Relaxed structures: I4/mmm In(101) on R3m MoS2(0001)

1 cell of In(101) on 1 of MoS2(0001), with [010] along [1-210]; the film is strained by −3.9% and −4.5% in the plane and +6.5% along its normal. The learned potential PET-MAD placed the film on the substrate, for up to three pairs of terminations. DFT then relaxed up to 6 Å on each side of the interface, with the rest of the substrate held and the rest of the film rigid, and the same atoms of each slab alone.

The strained slab of I4/mmm In(101) alone (In5), relaxed in r2SCAN+rVV10:
5
Lattice="3.1776 0 0 -1.5888 2.7519 0 0 0 25.6" pbc="T T F"
In 0.02 0.162 7.067
In 1.529 1.101 9.939
In -0.129 2.009 12.798
In 3.054 0.198 15.627
In 1.463 1.141 18.453
